Relaxed structures: Fm-3m ThO2(111) on I4/mmm Ba2ZnN2(001)

6 cells of ThO2(111) on 5 of Ba2ZnN2(001), with [10-1] along [010]; the film is strained by +4.9% and +0.9% in the plane and −3.3% along its normal. The learned potential PET-MAD placed the film on the substrate, for up to three pairs of terminations. DFT then relaxed up to 6 Å on each side of the interface, with the rest of the substrate held and the rest of the film rigid, and the same atoms of each slab alone.

The interface (40 Ba, 40 N, 72 O, 36 Th and 20 Zn atoms), relaxed in r2SCAN+rVV10:
208
Lattice="4.1458 0 0 0 20.7289 0 0 0 57.6" pbc="T T F"
Ba 0.011 -0.002 7.062
Ba 0.011 4.144 7.062
Ba 0.011 8.29 7.062
Ba 0.011 12.436 7.062
Ba 0.011 16.581 7.062
N 2.083 2.071 7.449
N 2.083 6.216 7.449
N 2.083 10.362 7.449
N 2.083 14.508 7.449
N 2.083 18.654 7.449
Zn 2.076 2.073 9.255
Zn 2.076 6.219 9.255
Zn 2.076 10.364 9.255
Zn 2.076 14.51 9.255
Zn 2.076 18.656 9.255
N 2.069 2.079 11.072
N 2.069 6.224 11.072
N 2.069 10.37 11.072
N 2.069 14.516 11.072
N 2.069 18.662 11.072
Ba 4.143 -0.001 11.213
Ba 4.143 4.145 11.213
Ba 4.143 8.291 11.213
Ba 4.143 12.436 11.213
Ba 4.143 16.582 11.213
Ba 2.073 2.073 13.647
Ba 2.073 6.219 13.647
Ba 2.073 10.364 13.647
Ba 2.073 14.51 13.647
Ba 2.073 18.656 13.647
N 0 0 13.829
N 0 4.146 13.829
N 0 8.291 13.829
N 0 12.437 13.829
N 0 16.583 13.829
Zn 0 0 15.653
Zn 0 4.146 15.653
Zn 0 8.291 15.653
Zn 0 12.437 15.653
Zn 0 16.583 15.653
N 0 0 17.477
N 0 4.146 17.477
N 0 8.291 17.477
N 0 12.437 17.477
N 0 16.583 17.477
Ba 2.073 2.073 17.659
Ba 2.073 6.219 17.659
Ba 2.073 10.364 17.659
Ba 2.073 14.51 17.659
Ba 2.073 18.656 17.659
Ba 0 0 20.104
Ba 0 4.146 20.104
Ba 0 8.292 20.104
Ba 0 12.437 20.104
Ba 0 16.583 20.104
N 2.073 2.073 20.286
N 2.073 6.219 20.286
N 2.073 10.364 20.286
N 2.073 14.51 20.286
N 2.073 18.656 20.286
Zn 2.073 2.073 22.11
Zn 2.073 6.219 22.11
Zn 2.073 10.364 22.11
Zn 2.073 14.51 22.11
Zn 2.073 18.656 22.11
N 2.073 2.073 23.934
N 2.073 6.219 23.934
N 2.073 10.364 23.934
N 2.073 14.51 23.934
N 2.073 18.656 23.934
Ba 0 0 24.116
Ba 0 4.146 24.116
Ba 0 8.291 24.116
Ba 0 12.437 24.116
Ba 0 16.583 24.116
Ba 2.045 2.061 26.573
Ba 2.069 6.207 26.594
Ba 2.045 10.35 26.576
Ba 2.095 14.48 26.582
Ba 2.103 18.64 26.579
N 0.024 8.345 26.725
N 0.061 12.513 26.733
N 0.013 0.044 26.782
N 4.118 4.174 26.754
N 0.003 16.652 26.769
Zn 3.934 8.205 28.524
Zn 0 12.341 28.545
Zn 0.09 4.022 28.559
Zn 0.208 16.534 28.565
Zn 3.986 20.668 28.585
N 3.487 7.855 30.249
N 0.373 3.73 30.338
N 3.945 12.005 30.313
N 0.593 16.245 30.331
N 3.654 20.393 30.368
Ba 2.512 2.109 30.682
Ba 1.357 6.226 30.721
Ba 2.155 10.331 30.73
Ba 2.671 14.674 30.702
Ba 1.532 18.8 30.706
O 2.994 1.951 33.401
O 2.97 15.6 33.409
O 1.006 19.129 33.397
O 0.966 5.464 33.453
O 2.942 8.873 33.536
O 1.014 12.217 33.576
Th 0.885 3.151 34.09
Th 0.917 16.828 34.092
Th 3.102 20.357 34.059
Th 3.024 6.605 34.181
Th 0.914 9.995 34.245
Th 3.046 13.376 34.205
O 0.931 0.778 34.861
O 3.024 4.266 34.904
O 3.056 17.998 34.871
O 0.907 7.704 34.984
O 3.046 11.127 35.019
O 0.924 14.58 34.957
O 0.936 3.108 36.412
O 0.957 16.922 36.431
O 3.028 20.37 36.387
O 3.003 6.557 36.485
O 0.95 10.007 36.541
O 3.015 13.467 36.501
Th 0.95 0.792 37.208
Th 3.01 4.245 37.244
Th 3.023 18.073 37.212
Th 0.939 7.7 37.294
Th 3.017 11.167 37.307
Th 0.947 14.632 37.266
O 3.015 1.943 37.989
O 0.937 5.386 38.02
O 3.018 8.846 38.046
O 0.944 12.325 38.043
O 3.023 15.787 38.013
O 0.95 19.238 37.988
O 0.945 0.824 39.644
O 3.017 4.279 39.644
O 0.945 7.733 39.644
O 3.017 11.188 39.644
O 0.945 14.643 39.644
O 3.017 18.098 39.644
Th 3.017 1.971 40.394
Th 0.945 5.425 40.394
Th 3.017 8.88 40.394
Th 0.945 12.335 40.394
Th 3.017 15.79 40.394
Th 0.945 19.245 40.394
O 0.944 3.118 41.147
O 3.017 6.573 41.147
O 0.944 10.028 41.147
O 3.017 13.482 41.147
O 0.944 16.937 41.147
O 3.017 20.392 41.147
O 3.017 1.975 42.764
O 0.945 5.43 42.764
O 3.017 8.885 42.764
O 0.945 12.34 42.764
O 3.017 15.794 42.764
O 0.945 19.249 42.764
Th 0.945 3.122 43.515
Th 3.017 6.577 43.515
Th 0.945 10.032 43.515
Th 3.017 13.487 43.515
Th 0.945 16.942 43.515
Th 3.017 20.396 43.515
O 0.944 0.815 44.267
O 3.017 4.27 44.267
O 0.944 7.725 44.267
O 3.017 11.179 44.267
O 0.944 14.634 44.267
O 3.017 18.089 44.267
O 0.945 3.127 45.885
O 3.017 6.582 45.885
O 0.945 10.037 45.885
O 3.017 13.491 45.885
O 0.945 16.946 45.885
O 3.017 20.401 45.885
Th 0.946 0.826 46.652
Th 3.019 4.281 46.652
Th 0.946 7.736 46.652
Th 3.019 11.191 46.652
Th 0.946 14.646 46.652
Th 3.019 18.1 46.652
O 3.019 1.973 47.431
O 0.946 5.427 47.431
O 3.019 8.882 47.431
O 0.946 12.337 47.431
O 3.019 15.792 47.431
O 0.946 19.247 47.431
O 0.945 0.876 48.931
O 3.018 4.33 48.931
O 0.945 7.785 48.931
O 3.018 11.24 48.931
O 0.945 14.695 48.931
O 3.018 18.15 48.931
Th 3.02 2 49.732
Th 0.947 5.454 49.732
Th 3.02 8.909 49.732
Th 0.947 12.364 49.732
Th 3.02 15.819 49.732
Th 0.947 19.274 49.732
O 0.945 3.194 50.382
O 3.018 6.648 50.382
O 0.945 10.103 50.382
O 3.018 13.558 50.382
O 0.945 17.013 50.382
O 3.018 20.468 50.382

The strained slab of Fm-3m ThO2(111) alone (72 O and 36 Th atoms), relaxed in r2SCAN+rVV10:
108
Lattice="4.1458 0 0 0 20.7289 0 0 0 30.24" pbc="T T F"
O 3.031 1.886 6.63
O 0.954 5.34 6.629
O 3.029 8.796 6.63
O 0.956 12.25 6.629
O 3.027 15.705 6.63
O 0.955 19.159 6.629
Th 0.954 3.082 7.321
Th 3.029 6.537 7.321
Th 0.956 9.992 7.321
Th 3.027 13.446 7.321
Th 0.956 16.901 7.321
Th 3.03 20.356 7.321
O 0.957 0.765 8.11
O 3.029 4.22 8.11
O 0.956 7.674 8.11
O 3.029 11.13 8.11
O 0.955 14.584 8.11
O 3.029 18.039 8.11
O 0.955 3.101 9.631
O 3.029 6.556 9.631
O 0.956 10.01 9.631
O 3.028 13.465 9.631
O 0.956 16.92 9.631
O 3.03 20.375 9.631
Th 0.957 0.796 10.425
Th 3.029 4.251 10.425
Th 0.957 7.706 10.425
Th 3.029 11.161 10.425
Th 0.956 14.615 10.425
Th 3.029 18.07 10.425
O 3.029 1.949 11.19
O 0.956 5.404 11.19
O 3.029 8.859 11.19
O 0.956 12.313 11.19
O 3.029 15.768 11.19
O 0.957 19.223 11.19
O 0.957 0.822 12.812
O 3.03 4.277 12.812
O 0.957 7.732 12.812
O 3.03 11.186 12.812
O 0.957 14.641 12.812
O 3.03 18.096 12.812
Th 3.03 1.969 13.563
Th 0.957 5.424 13.563
Th 3.03 8.879 13.563
Th 0.957 12.333 13.563
Th 3.03 15.788 13.563
Th 0.957 19.243 13.563
O 0.957 3.116 14.316
O 3.03 6.571 14.316
O 0.957 10.026 14.316
O 3.03 13.481 14.316
O 0.957 16.936 14.316
O 3.03 20.39 14.316
O 3.03 1.974 15.933
O 0.957 5.428 15.933
O 3.03 8.883 15.933
O 0.957 12.338 15.933
O 3.03 15.793 15.933
O 0.957 19.248 15.933
Th 0.957 3.12 16.683
Th 3.03 6.575 16.683
Th 0.957 10.03 16.683
Th 3.03 13.485 16.683
Th 0.957 16.94 16.683
Th 3.03 20.395 16.683
O 0.957 0.813 17.436
O 3.03 4.268 17.436
O 0.957 7.723 17.436
O 3.03 11.178 17.436
O 0.957 14.632 17.436
O 3.03 18.087 17.436
O 0.957 3.125 19.053
O 3.03 6.58 19.053
O 0.957 10.035 19.053
O 3.03 13.49 19.053
O 0.957 16.944 19.053
O 3.03 20.399 19.053
Th 0.958 0.825 19.821
Th 3.031 4.279 19.821
Th 0.958 7.734 19.821
Th 3.031 11.189 19.821
Th 0.958 14.644 19.821
Th 3.031 18.099 19.821
O 3.031 1.971 20.6
O 0.958 5.426 20.6
O 3.031 8.88 20.6
O 0.958 12.335 20.6
O 3.031 15.79 20.6
O 0.958 19.245 20.6
O 0.958 0.874 22.099
O 3.03 4.329 22.099
O 0.958 7.784 22.099
O 3.03 11.238 22.099
O 0.958 14.693 22.099
O 3.03 18.148 22.099
Th 3.032 1.998 22.901
Th 0.959 5.453 22.901
Th 3.032 8.908 22.901
Th 0.959 12.362 22.901
Th 3.032 15.817 22.901
Th 0.959 19.272 22.901
O 0.957 3.192 23.551
O 3.03 6.647 23.551
O 0.957 10.101 23.551
O 3.03 13.556 23.551
O 0.957 17.011 23.551
O 3.03 20.466 23.551
